Relaxed point defects in K2Zn2O3 (P21/c)

Each is one defect in a periodic cell, named by the atoms that it adds and removes. Nearby atoms may have rearranged, and its site needn't be the most stable one. Unless it was free, the lattice is the bulk crystal's, which may come from another functional.

One interstitial Li atom (K64LiO96Zn64, charge +1), relaxed in r2SCAN:
225
Lattice="14.91 0 5.738 8.4194 12.3105 -5.7859 -8.4194 12.3105 5.7859" pbc="T T T"
Zn 5.383 8.547 -3.332
K 8.423 13.111 -3.348
Zn 5.433 14.723 -3.309
O 7.275 15.561 -3.109
O 7.134 9.238 -2.907
Zn 8.89 9.923 -2.485
K 5.888 11.527 -2.505
K 11.697 11.52 -2.487
K 5.826 17.715 -2.472
Zn 9.001 16.009 -2.22
O 4.214 8.376 -1.71
O 10.035 8.37 -1.723
O 10.089 14.487 -1.673
O 4.302 14.554 -1.705
O 2.911 5.305 -1.213
O 14.594 11.438 -1.21
O 2.941 11.466 -1.21
O 8.769 11.452 -1.222
O 2.946 17.599 -1.211
O 8.779 17.615 -1.177
Zn 9.915 6.842 -0.463
Zn 4.097 6.864 -0.454
Zn 15.743 12.987 -0.46
K 7.073 14.595 -0.47
K 12.938 14.574 -0.453
K 1.211 2.303 -0.425
K 1.175 8.371 -0.42
K 7.106 8.437 -0.447
K 12.939 8.439 -0.449
Zn 4.097 13.002 -0.444
Zn 9.924 12.96 -0.406
K 1.252 14.594 -0.426
Zn 4.083 19.164 -0.433
K 1.265 20.748 -0.43
O 5.83 6.153 -0.021
O 0.007 12.304 -0.004
O 5.851 12.314 -0.038
O 11.677 12.282 -0.006
O 17.497 12.293 -0.03
O 5.843 18.475 -0.008
O -0.136 5.753 0.206
K 4.61 3.859 0.396
Zn 1.826 5.465 0.414
Zn 7.591 5.462 0.394
K 4.587 10.031 0.392
K 10.41 9.996 0.395
K 16.244 10.013 0.403
Zn 1.76 11.614 0.408
Zn 7.593 11.608 0.403
Zn 13.431 11.601 0.417
Zn 19.253 11.621 0.394
K 4.567 16.201 0.426
K 16.197 16.188 0.391
Zn 1.76 17.771 0.412
Zn 7.588 17.787 0.441
Zn 13.425 17.779 0.408
K 4.563 22.337 0.408
Zn 1.75 23.92 0.402
K 10.475 16.196 0.462
O 20.435 13.238 1.11
O 2.876 0.877 1.176
O 2.874 7.029 1.154
O 8.745 7.012 1.162
O 14.591 7 1.159
O 2.918 13.173 1.162
O 8.723 13.172 1.165
O 14.582 13.161 1.166
O 2.909 19.324 1.178
O 8.745 19.33 1.176
Li -0.117 4.413 1.505
O 19.161 16.244 1.627
O 7.45 3.936 1.66
O 1.619 10.075 1.664
O 7.486 10.085 1.665
O 13.32 10.067 1.686
O 19.135 10.107 1.66
O 1.641 16.246 1.676
O 7.47 16.232 1.658
O 13.306 16.24 1.664
O 1.64 22.409 1.678
O 7.459 22.406 1.678
O 1.649 3.961 1.757
Zn 2.815 2.382 2.44
Zn 8.594 2.379 2.402
K 17.488 6.945 2.404
K 5.846 6.951 2.432
K 11.652 6.955 2.411
Zn 8.639 8.534 2.431
Zn 14.471 8.518 2.423
Zn 2.79 8.557 2.439
K 5.814 13.099 2.436
K 17.506 13.113 2.426
Zn 2.791 14.691 2.44
Zn 8.626 14.687 2.437
Zn 14.468 14.686 2.429
Zn 2.789 20.851 2.444
Zn 8.618 20.853 2.441
K 5.803 0.78 2.457
K -0.017 7.017 2.521
Zn -3.052 8.551 2.454
K -0.04 13.104 2.451
K 11.653 13.085 2.458
Zn -3.047 14.701 2.453
K -0.027 19.261 2.451
K 5.792 19.266 2.457
K 11.635 19.251 2.45
O 10.349 3.059 2.818
O 4.551 9.215 2.847
O 16.232 15.375 2.848
O 4.546 3.079 2.871
O -1.296 9.236 2.89
O 10.397 9.22 2.866
O 16.214 9.21 2.883
O -1.295 15.39 2.876
O 4.543 15.379 2.872
O 10.382 15.365 2.883
O 4.537 21.547 2.874
O 10.373 21.539 2.856
Zn 12.09 3.755 3.143
Zn 6.3 3.767 3.297
K 14.93 5.347 3.306
K 3.346 5.405 3.295
K 9.114 5.362 3.278
Zn 0.461 9.943 3.308
Zn 6.305 9.916 3.281
Zn 12.152 9.894 3.302
Zn 17.964 9.92 3.288
K -2.561 11.526 3.312
K 3.29 11.515 3.27
K 9.131 11.509 3.27
K 14.973 11.516 3.274
Zn 0.461 16.078 3.29
Zn 6.299 16.068 3.29
Zn 12.138 16.06 3.298
Zn 17.979 16.081 3.259
K -2.542 17.678 3.296
K 3.281 17.667 3.283
K 9.114 17.659 3.285
K 14.951 17.662 3.27
Zn 6.291 22.232 3.302
Zn 12.131 22.213 3.274
K 9.088 23.811 3.293
O 13.227 2.103 3.904
O 7.461 8.371 4.049
O 13.3 14.517 4.048
O 13.284 20.669 4.038
O 7.455 2.209 4.058
O 13.345 8.281 4.092
O -4.217 8.365 4.076
O 1.628 8.382 4.074
O -4.223 14.529 4.077
O 1.609 14.519 4.052
O 7.454 14.525 4.051
O 7.447 20.686 4.062
O 11.925 5.285 4.47
O 6.177 11.437 4.54
O 6.188 17.604 4.542
O 6.159 5.296 4.553
O 12.026 11.422 4.554
O -5.492 11.452 4.578
O 0.326 11.451 4.567
O 0.336 17.605 4.557
O 12.014 17.591 4.55
O 11.983 23.722 4.557
Zn 13.15 0.611 5.236
K 10.236 2.264 5.278
Zn 13.137 6.738 5.331
Zn 7.309 6.852 5.313
K 10.321 8.442 5.328
K 4.514 8.451 5.328
Zn -4.35 13.006 5.345
Zn 1.491 12.993 5.316
Zn 7.339 12.988 5.297
Zn 13.165 12.993 5.31
K -1.32 14.582 5.328
K 4.507 14.583 5.324
K 10.335 14.597 5.338
Zn 13.163 19.147 5.306
Zn 7.338 19.153 5.313
K 10.346 20.76 5.323
Zn 1.514 6.868 5.362
K -1.331 8.455 5.359
O 3.248 12.298 5.724
O 9.091 12.301 5.731
O 3.251 18.459 5.741
O 9.091 18.465 5.731
O 14.918 18.462 5.728
O 3.257 6.164 5.767
O 9.049 6.152 5.754
O -2.599 12.314 5.779
K 13.09 3.563 5.911
K 1.973 16.175 6.141
K 13.663 22.309 6.147
Zn 10.786 5.488 6.159
K 1.979 10.031 6.185
K 7.814 10.029 6.166
K 13.644 10.029 6.169
Zn -0.844 11.618 6.195
Zn 5.002 11.614 6.161
Zn 10.839 11.615 6.166
K 7.82 16.185 6.166
K 13.657 16.178 6.156
Zn 5.01 17.78 6.153
Zn 10.84 17.773 6.165
O 6.155 7.015 6.944
O 11.97 7.007 6.927
O 0.32 13.158 6.945
O 6.172 13.152 6.906
O 11.988 13.171 6.927
O 11.988 19.333 6.926
O 4.88 10.097 7.442
O 10.715 10.095 7.437
O 4.909 16.255 7.413
O 10.707 16.256 7.441
K 9.025 6.952 8.219
Zn 6.034 8.541 8.205
K 3.147 13.038 8.194
K 9.051 13.101 8.198
Zn 6.041 14.668 8.157
O 7.786 9.235 8.631
O 7.772 15.388 8.634
K 6.542 11.522 9.026
Zn 9.531 16.065 9.049
Zn 9.54 9.924 9.056
O 6.484 12.302 11.506
